Relaxed structures: P63mc BeO(10-10) on R-3m LaCuO2(11-20)

6 cells of BeO(10-10) on 2 of LaCuO2(11-20), with [2-423] along [2-201]; the film is strained by +4.8% and +1.3% in the plane and −1.4% along its normal. The learned potential PET-MAD placed the film on the substrate, for up to three pairs of terminations. DFT then relaxed up to 6 Å on each side of the interface, with the rest of the substrate held and the rest of the film rigid, and the same atoms of each slab alone.

The interface (84 Be, 20 Cu, 20 La and 124 O atoms), relaxed in r2SCAN+rVV10:
248
Lattice="3.6285 6.178 0 -8.4794 6.178 0 0 0 48" pbc="T T F"
La -1.208 3.089 7.337
La -3.633 9.267 7.337
O -7.028 5.321 7.423
O -0.974 5.321 7.423
O -3.888 7.029 7.429
O 2.166 7.029 7.429
Cu -5.458 6.177 7.488
Cu 0.596 6.177 7.488
O 0.126 2.484 9.133
O -2.551 3.688 9.129
La -2.433 6.175 9.082
La 3.621 6.175 9.082
O -2.299 8.662 9.133
O -4.976 9.866 9.129
Cu -6.664 9.262 9.161
Cu -0.61 9.262 9.161
La -1.21 3.09 11.091
O -7.137 5.516 11.061
O -1.083 5.516 11.061
Cu -5.454 6.178 11.057
Cu 0.6 6.178 11.057
O -3.772 6.841 11.066
O 2.282 6.841 11.066
La -3.635 9.268 11.091
La 0 0 12.97
O 0.139 2.431 12.97
Cu -4.24 3.089 12.97
Cu 1.814 3.089 12.97
O -2.565 3.747 12.97
La -2.425 6.178 12.97
O -2.286 8.609 12.97
O -4.99 9.925 12.97
La -1.213 3.089 14.886
O -7.127 5.52 14.886
O -1.073 5.52 14.886
Cu -5.452 6.178 14.886
Cu 0.601 6.178 14.886
O -3.777 6.835 14.886
O 2.276 6.835 14.886
La -3.638 9.267 14.886
La 0 0 16.802
O 0.139 2.432 16.802
Cu -4.24 3.089 16.802
Cu 1.814 3.089 16.802
O -2.565 3.747 16.802
La -2.425 6.178 16.802
O -2.286 8.609 16.802
O -4.99 9.925 16.802
La -1.213 3.089 18.718
O -7.127 5.52 18.718
O -1.073 5.52 18.718
Cu -5.452 6.178 18.718
Cu 0.601 6.178 18.718
O -3.777 6.835 18.718
O 2.276 6.835 18.718
La -3.638 9.267 18.718
O 0.179 2.386 20.456
O -2.686 3.85 20.507
La -8.413 6.134 20.645
La -2.377 6.26 20.599
Cu -4.346 3.209 20.694
Cu -6.621 9.234 20.678
O -2.363 8.692 20.808
O -4.927 9.868 20.805
La -1.341 2.972 22.319
O -0.989 5.383 22.392
Cu 0.703 6.014 22.495
O 2.33 6.782 22.515
O -6.989 5.473 22.598
Cu -5.316 6.104 22.574
O -3.675 6.814 22.648
La -3.612 9.294 22.81
O 0.669 2.497 23.25
Cu 1.825 3.706 23.79
Cu -0.308 8.839 24.209
La 0.271 0.574 24.347
La -2.244 5.819 24.28
O -2.255 3.255 24.587
O -1.902 8.106 24.636
O -5.381 10.836 24.608
Be -2.23 2.616 26.135
Be -1.384 7.796 26.24
Be -5.513 10.601 26.176
O -0.782 6.24 26.307
O 1.951 7.267 26.301
O 0.867 2.075 26.41
O -3.369 5.275 26.424
O -2.358 10.345 26.434
O -4.944 9.181 26.48
Be 0.344 3.523 26.586
Be -6.518 5.526 26.747
Be -3.948 6.661 26.765
Be 0.8 6.248 26.913
O -1.187 3.66 27.031
Be -4.465 4.138 26.998
O 1.405 4.635 26.967
O -0.208 8.795 26.95
Be -3.47 9.287 27.043
O -4.441 11.869 27.011
Be -0.272 1.08 27.119
Be -1.792 5.218 27.112
O -5.493 6.691 27.096
O -2.852 7.741 27.101
Be -6.078 8.273 27.071
Be -0.002 8.266 28.53
Be -1.046 3.123 28.617
Be 1.612 4.159 28.592
O 0.596 6.714 28.58
Be -4.299 11.326 28.626
O -0.432 1.569 28.66
O -4.648 4.659 28.651
O -2.018 5.691 28.66
Be -5.27 6.187 28.713
Be -2.592 7.254 28.653
O -6.292 8.772 28.66
O -3.651 9.811 28.67
O -2.537 3.11 29.329
O 0.094 4.144 29.334
O 2.699 5.172 29.336
O -1.508 8.265 29.34
Be -3.147 4.66 29.37
Be -0.5 5.711 29.354
O -6.791 6.193 29.352
Be 2.072 6.733 29.355
O -4.151 7.225 29.353
Be -7.396 7.769 29.375
Be -4.771 8.799 29.363
Be -2.137 9.816 29.365
O 0.897 2.078 30.919
Be -2.337 2.605 30.898
Be 0.285 3.635 30.898
O -3.343 5.167 30.919
Be -6.577 5.694 30.898
O -0.72 6.197 30.919
Be -3.954 6.724 30.898
O 1.903 7.226 30.919
Be -1.331 7.753 30.898
O -4.96 9.286 30.919
O -2.337 10.315 30.919
Be -5.571 10.842 30.898
O -1.224 3.622 31.641
O 1.399 4.652 31.641
O -5.464 6.711 31.641
O -2.841 7.741 31.641
O -0.218 8.77 31.641
O -4.458 11.859 31.641
Be -0.216 1.061 31.662
Be -4.456 4.15 31.662
Be -1.833 5.179 31.662
Be 0.79 6.209 31.662
Be -6.073 8.268 31.662
Be -3.45 9.298 31.662
O -0.414 1.563 33.214
Be -1.026 3.12 33.193
Be 1.597 4.15 33.193
O -4.654 4.652 33.214
O -2.031 5.682 33.214
Be -5.266 6.209 33.193
O 0.591 6.712 33.214
Be -2.643 7.239 33.193
Be -0.02 8.268 33.193
O -6.271 8.771 33.214
O -3.648 9.8 33.214
Be -4.26 11.357 33.193
O -2.535 3.107 33.936
O 0.088 4.137 33.936
O 2.71 5.166 33.936
O -6.775 6.196 33.936
O -4.152 7.226 33.936
O -1.529 8.255 33.936
Be -3.145 4.665 33.957
Be -0.522 5.694 33.957
Be 2.101 6.724 33.957
Be -7.384 7.754 33.957
Be -4.762 8.783 33.957
Be -2.139 9.813 33.957
O 0.897 2.078 35.509
Be -2.337 2.605 35.488
Be 0.285 3.635 35.488
O -3.343 5.167 35.509
Be -6.577 5.694 35.488
O -0.72 6.197 35.509
Be -3.954 6.724 35.488
O 1.903 7.226 35.509
Be -1.331 7.753 35.488
O -4.96 9.286 35.509
O -2.337 10.315 35.509
Be -5.571 10.842 35.488
O -1.224 3.622 36.231
O 1.399 4.652 36.231
O -5.464 6.711 36.231
O -2.841 7.741 36.231
O -0.218 8.77 36.231
O -4.458 11.859 36.231
Be -0.216 1.061 36.252
Be -4.456 4.15 36.252
Be -1.833 5.179 36.252
Be 0.79 6.209 36.252
Be -6.073 8.268 36.252
Be -3.45 9.298 36.252
O -0.417 1.566 37.81
Be -1.029 3.132 37.789
Be 1.594 4.162 37.789
O -4.657 4.655 37.81
O -2.034 5.685 37.81
Be -5.269 6.221 37.789
O 0.589 6.714 37.81
Be -2.646 7.251 37.789
Be -0.024 8.28 37.789
O -6.273 8.774 37.81
O -3.651 9.803 37.81
Be -4.263 11.37 37.789
O -2.536 3.115 38.499
O 0.087 4.144 38.499
Be -3.141 4.652 38.499
O 2.71 5.174 38.499
Be -0.519 5.681 38.499
O -6.776 6.204 38.499
Be 2.104 6.711 38.499
O -4.153 7.233 38.499
Be -7.381 7.741 38.499
O -1.53 8.263 38.499
Be -4.758 8.77 38.499
Be -2.136 9.8 38.499
O 0.895 2.083 40.127
O -3.345 5.172 40.127
O -0.722 6.201 40.127
O 1.901 7.231 40.127
O -4.962 9.29 40.127
O -2.339 10.32 40.127
Be -2.347 2.63 40.155
Be 0.276 3.66 40.155
Be -6.587 5.719 40.155
Be -3.964 6.749 40.155
Be -1.341 7.778 40.155
Be -5.581 10.867 40.155
Be -0.169 0.939 40.548
Be -4.409 4.028 40.548
Be -1.786 5.057 40.548
Be 0.836 6.087 40.548
Be -6.026 8.146 40.548
Be -3.403 9.176 40.548
O -1.238 3.661 40.733
O 1.384 4.69 40.733
O -5.478 6.75 40.733
O -2.855 7.779 40.733
O -0.233 8.809 40.733
O -4.472 11.898 40.733

The strained slab of P63mc BeO(10-10) alone (84 Be and 84 O atoms), relaxed in r2SCAN+rVV10:
168
Lattice="3.6285 6.178 0 -8.4794 6.178 0 0 0 28" pbc="T T F"
O 0.881 2.111 6.834
O -3.358 5.2 6.834
O -0.736 6.23 6.834
O 1.887 7.259 6.834
O -4.975 9.319 6.834
O -2.352 10.348 6.833
Be -2.289 2.476 7.015
Be 0.334 3.505 7.015
Be -6.528 5.565 7.015
Be -3.905 6.594 7.015
Be -1.283 7.624 7.015
Be -5.523 10.713 7.015
Be -0.228 1.08 7.406
O -1.224 3.62 7.441
Be -4.467 4.17 7.406
O 1.398 4.649 7.441
Be -1.845 5.199 7.406
Be 0.778 6.229 7.406
O -5.464 6.709 7.441
O -2.841 7.738 7.441
Be -6.084 8.288 7.406
O -0.219 8.768 7.441
Be -3.461 9.318 7.406
O -4.458 11.857 7.441
O -0.418 1.567 9.074
Be -1.022 3.104 9.073
Be 1.601 4.134 9.073
O -4.658 4.656 9.074
O -2.035 5.685 9.075
Be -5.262 6.193 9.073
O 0.588 6.715 9.074
Be -2.639 7.223 9.073
Be -0.016 8.253 9.073
O -6.276 8.774 9.074
O -3.652 9.803 9.075
Be -4.256 11.341 9.072
O -2.536 3.106 9.765
O 0.087 4.135 9.765
Be -3.152 4.676 9.781
O 2.71 5.165 9.765
Be -0.529 5.706 9.781
O -6.776 6.194 9.765
Be 2.093 6.736 9.781
O -4.153 7.224 9.765
Be -7.392 7.765 9.782
O -1.53 8.254 9.765
Be -4.77 8.794 9.781
Be -2.147 9.824 9.781
O 0.896 2.074 11.346
Be -2.338 2.601 11.325
Be 0.285 3.631 11.325
O -3.343 5.163 11.346
Be -6.577 5.69 11.325
O -0.721 6.193 11.346
Be -3.955 6.72 11.325
O 1.902 7.222 11.346
Be -1.332 7.75 11.325
O -4.96 9.282 11.346
O -2.337 10.311 11.346
Be -5.572 10.838 11.325
Be -0.217 1.057 12.089
O -1.224 3.618 12.068
Be -4.457 4.146 12.089
O 1.398 4.648 12.068
Be -1.834 5.175 12.089
Be 0.789 6.205 12.089
O -5.464 6.707 12.068
O -2.841 7.737 12.068
Be -6.073 8.264 12.089
O -0.219 8.766 12.068
Be -3.451 9.294 12.089
O -4.458 11.855 12.068
O -0.415 1.559 13.641
Be -1.026 3.116 13.62
Be 1.596 4.146 13.62
O -4.655 4.648 13.641
O -2.032 5.678 13.641
Be -5.266 6.205 13.62
O 0.591 6.708 13.641
Be -2.643 7.235 13.62
Be -0.021 8.264 13.62
O -6.272 8.767 13.641
O -3.649 9.796 13.641
Be -4.26 11.353 13.62
O -2.536 3.103 14.363
O 0.087 4.133 14.363
Be -3.145 4.661 14.384
O 2.71 5.162 14.363
Be -0.522 5.69 14.384
O -6.776 6.192 14.363
Be 2.1 6.72 14.384
O -4.153 7.222 14.363
Be -7.385 7.75 14.384
O -1.53 8.251 14.363
Be -4.762 8.779 14.384
Be -2.139 9.809 14.384
O 0.896 2.074 15.936
Be -2.338 2.601 15.915
Be 0.285 3.631 15.915
O -3.343 5.163 15.936
Be -6.577 5.69 15.915
O -0.721 6.193 15.936
Be -3.955 6.72 15.915
O 1.902 7.222 15.936
Be -1.332 7.75 15.915
O -4.96 9.282 15.936
O -2.337 10.311 15.936
Be -5.572 10.838 15.915
Be -0.217 1.057 16.679
O -1.224 3.618 16.658
Be -4.457 4.146 16.679
O 1.398 4.648 16.658
Be -1.834 5.175 16.679
Be 0.789 6.205 16.679
O -5.464 6.707 16.658
O -2.841 7.737 16.658
Be -6.073 8.264 16.679
O -0.219 8.766 16.658
Be -3.451 9.294 16.679
O -4.458 11.855 16.658
O -0.417 1.562 18.237
Be -1.03 3.128 18.216
Be 1.593 4.158 18.216
O -4.657 4.651 18.237
O -2.034 5.681 18.237
Be -5.27 6.217 18.216
O 0.588 6.71 18.237
Be -2.647 7.247 18.216
Be -0.024 8.277 18.216
O -6.274 8.77 18.237
O -3.651 9.799 18.237
Be -4.264 11.366 18.216
O -2.537 3.111 18.925
O 0.086 4.14 18.925
Be -3.142 4.648 18.926
O 2.709 5.17 18.925
Be -0.519 5.677 18.926
O -6.776 6.2 18.925
Be 2.103 6.707 18.926
O -4.154 7.229 18.925
Be -7.382 7.737 18.926
O -1.531 8.259 18.925
Be -4.759 8.766 18.926
Be -2.136 9.796 18.926
O 0.894 2.079 20.554
Be -2.348 2.626 20.582
Be 0.275 3.656 20.582
O -3.345 5.168 20.554
Be -6.587 5.715 20.582
O -0.722 6.197 20.554
Be -3.964 6.745 20.582
O 1.9 7.227 20.554
Be -1.342 7.774 20.582
O -4.962 9.286 20.554
O -2.34 10.316 20.554
Be -5.581 10.863 20.582
Be -0.17 0.935 20.975
Be -4.41 4.024 20.975
Be -1.787 5.053 20.975
Be 0.836 6.083 20.975
Be -6.027 8.142 20.975
Be -3.404 9.172 20.975
O -1.239 3.657 21.16
O 1.384 4.686 21.16
O -5.479 6.746 21.16
O -2.856 7.775 21.16
O -0.233 8.805 21.16
O -4.473 11.894 21.16
